Relaxed point defects in ZrSn2O6 (P-31m)

Each is one defect in a periodic cell, named by the atoms that it adds and removes. Nearby atoms may have rearranged, and its site needn't be the most stable one. Unless it was free, the lattice is the bulk crystal's, which may come from another functional.

One interstitial Fe atom (FeO48Sn16Zr8, charge -1, atomic moments summing to 3 μB), loosely relaxed in r2SCAN:
73
Lattice="10.5332 0 0 5.2666 9.122 0 2.6333 -4.561 9.158" pbc="T T T"
Zr 0.024 0.028 0.002
Zr 10.545 9.06 0.001
O 4.291 1.531 1.137
O 7.03 3.023 1.115
O 4.388 4.596 1.145
O 1.826 0.023 1.239
O 7.029 -0.035 1.219
O 9.667 1.532 1.225
O 12.296 2.953 1.198
O 9.698 4.561 1.227
O 7.063 6.103 1.209
O 12.281 6.097 1.24
O 14.896 7.609 1.202
O 9.676 7.564 1.259
Sn 7.894 1.512 2.242
Sn 5.259 3.056 2.151
Sn 5.281 6.107 2.238
Sn 10.522 3.036 2.345
Sn 13.175 7.592 2.336
Sn 10.556 6.072 2.351
Sn 7.932 7.591 2.357
Sn 2.631 1.515 2.469
O 6.132 1.592 3.307
O 8.729 3.007 3.344
O 6.084 4.542 3.316
O 11.419 -1.517 3.392
O 3.541 0.012 3.412
O 8.736 0.017 3.417
O 14.124 3.035 3.378
O 11.434 4.544 3.442
O 14.111 6.088 3.374
O 6.163 -1.531 3.477
O 11.397 1.548 3.465
O 8.8 6.068 3.469
Zr 10.476 -0.025 4.628
Zr 5.334 0.133 4.597
Zr 7.778 4.483 4.571
Zr 13.3 4.554 4.592
O 9.434 4.215 5.649
O 4.24 -1.169 5.662
O 6.992 6.095 5.744
O 12.686 6.107 5.685
O 9.682 -1.502 5.84
O 7.061 -0.001 5.804
O 12.251 0.044 5.762
O 9.66 1.479 5.822
O 4.37 1.617 5.765
O 6.961 2.954 5.776
O 12.29 3.07 5.78
O 15.018 4.547 5.788
Sn 10.54 6.096 6.02
Sn 13.151 -1.484 6.83
Sn 13.156 1.538 6.849
Sn 10.547 -3.035 6.908
Sn 7.916 1.517 6.911
Sn 15.809 3.042 6.935
Sn 10.528 3.064 6.896
Sn 7.905 -1.528 6.97
O 8.81 -3.057 8.038
O 3.312 -2.988 7.977
O 11.413 -1.497 7.978
O 6.176 -1.434 8.027
O 8.788 0.014 8.03
O 13.993 0.038 7.986
O 6.154 1.538 8.003
O 11.431 1.543 7.982
O 8.787 3.013 8.02
O 14.052 3.009 7.998
O 16.648 4.566 8.008
O 11.448 4.453 8.079
Fe 5.075 -3.085 8.795
Zr 15.762 0.009 9.127
Zr 10.585 0.023 9.157

One interstitial Fe atom (FeO48Sn16Zr8, charge +1, atomic moments summing to 3 μB), relaxed in r2SCAN:
73
Lattice="10.5332 0 0 5.2666 9.122 0 2.6333 -4.561 9.158" pbc="T T T"
Zr 10.55 0.022 0.011
O 7.023 3.024 1.144
O 7.024 0.001 1.169
O 4.284 1.513 1.198
O 9.68 1.548 1.203
O 4.379 4.555 1.156
O 9.691 4.558 1.199
O 7.032 6.094 1.183
O 12.271 6.102 1.176
O 9.646 7.598 1.202
O 14.912 7.597 1.171
O 1.781 0.023 1.288
O 12.304 3.007 1.285
Sn 5.263 3.043 2.211
Sn 5.268 6.088 2.247
Sn 7.905 1.525 2.253
Sn 10.52 3.054 2.347
Sn 10.545 6.084 2.302
Sn 7.911 7.576 2.329
Sn 13.171 7.598 2.27
Sn 2.627 1.496 2.606
O 6.141 1.547 3.337
O 6.112 4.552 3.348
O 6.164 -1.519 3.393
O 11.404 -1.532 3.393
O 8.742 0.005 3.379
O 8.751 3.022 3.388
O 14.117 3.047 3.444
O 11.429 4.574 3.41
O 8.793 6.063 3.407
O 14.069 6.096 3.37
O 3.533 -0.053 3.475
O 11.364 1.554 3.497
Zr 10.465 -0.044 4.603
Zr 5.361 0.053 4.578
Zr 7.824 4.533 4.552
Zr 13.232 4.588 4.574
O 4.36 -1.488 5.674
O 12.28 0.024 5.734
O 9.663 4.505 5.676
O 12.356 6.136 5.703
O 9.649 -1.553 5.795
O 7.066 0.005 5.79
O 4.394 1.537 5.764
O 9.64 1.517 5.788
O 7.015 3.015 5.774
O 12.302 3.066 5.772
O 14.953 4.564 5.787
O 7.003 6.081 5.753
Sn 5.275 -3.036 6.542
Sn 13.149 -1.5 6.801
Sn 13.167 1.525 6.845
Sn 10.545 -3.051 6.908
Sn 7.925 -1.511 6.916
Sn 7.91 1.533 6.914
Sn 10.537 3.04 6.854
Sn 15.81 3.038 6.886
O 3.519 -3.032 7.86
O 6.119 -1.533 7.894
O 14.021 -0.012 7.939
O 11.367 4.63 7.93
O 8.77 -3.047 7.994
O 11.433 -1.522 7.962
O 8.781 0.01 8.005
O 6.148 1.535 7.985
O 11.436 1.551 7.969
O 14.044 3.025 7.973
O 8.807 3.06 7.977
O 16.663 4.556 7.995
Fe 5.118 -2.983 9.134
Zr 15.762 0 9.142
Zr 10.574 0.017 9.157
Zr 13.2 4.509 9.157

One interstitial Fe atom (FeO48Sn16Zr8, charge +3, atomic moments summing to 2.9 μB), loosely relaxed in r2SCAN:
73
Lattice="10.5332 0 0 5.2666 9.122 0 2.6333 -4.561 9.158" pbc="T T T"
Zr 13.181 4.683 0.041
Zr 10.595 9.109 0.02
Zr 7.885 4.552 0.068
Fe 2.584 1.588 0.243
O 1.792 0.093 1.037
O 4.296 1.451 1.079
O 12.323 3.095 1.097
O 14.928 7.552 1.138
O 7.059 0.036 1.156
O 9.674 1.508 1.174
O 6.932 3.035 1.161
O 9.683 4.515 1.177
O 4.379 4.564 1.186
O 12.233 6.112 1.158
O 7.07 6.163 1.174
O 9.684 7.606 1.186
Sn 7.899 1.591 2.246
Sn 5.12 2.959 2.233
Sn 13.166 7.615 2.188
Sn 7.921 7.777 2.24
Sn 10.655 2.972 2.257
Sn 10.472 6.04 2.295
Sn 5.349 6.075 2.257
O 11.424 -1.457 3.341
O 6.106 1.513 3.331
O 8.832 3.044 3.339
O 6.094 4.503 3.344
O 14.109 6.178 3.342
O 6.191 -1.593 3.369
O 8.663 0.009 3.372
O 11.454 4.55 3.372
O 8.734 6.143 3.37
O 3.618 -0.008 3.466
O 11.336 1.451 3.467
O 14.014 3.12 3.459
Sn 13.152 1.512 4.261
Zr 5.479 -0.09 4.527
Zr 7.862 4.545 4.466
Zr 13.238 4.79 4.516
Zr 10.309 -0.104 4.56
O 9.683 4.489 5.641
O 4.402 -1.503 5.724
O 12.36 0.14 5.726
O 4.232 1.509 5.696
O 12.378 2.912 5.727
O 7.004 2.98 5.681
O 14.941 4.618 5.738
O 12.342 6.182 5.746
O 9.611 -1.554 5.817
O 9.63 1.479 5.774
O 7.072 6.1 5.779
O 7.044 -0.068 5.867
Sn 5.266 -3.09 6.592
Sn 15.793 3.056 6.736
Sn 13.206 -1.504 6.831
Sn 10.521 3.013 6.81
Sn 10.577 -3.025 6.886
Sn 7.89 1.529 6.881
Sn 7.907 -1.537 7.037
Sn 13.159 1.524 7.202
O 11.467 -1.476 7.926
O 6.086 1.547 7.883
O 8.778 3.05 7.916
O 16.676 4.536 7.915
O 11.409 4.591 7.863
O 3.682 -3.051 8.003
O 8.836 -3.047 8.003
O 14.06 -0.054 7.997
O 8.728 0.026 8.043
O 11.356 1.577 8.034
O 14.132 3.067 7.981
O 6.059 -1.707 8.076
Zr 18.368 4.504 9.129
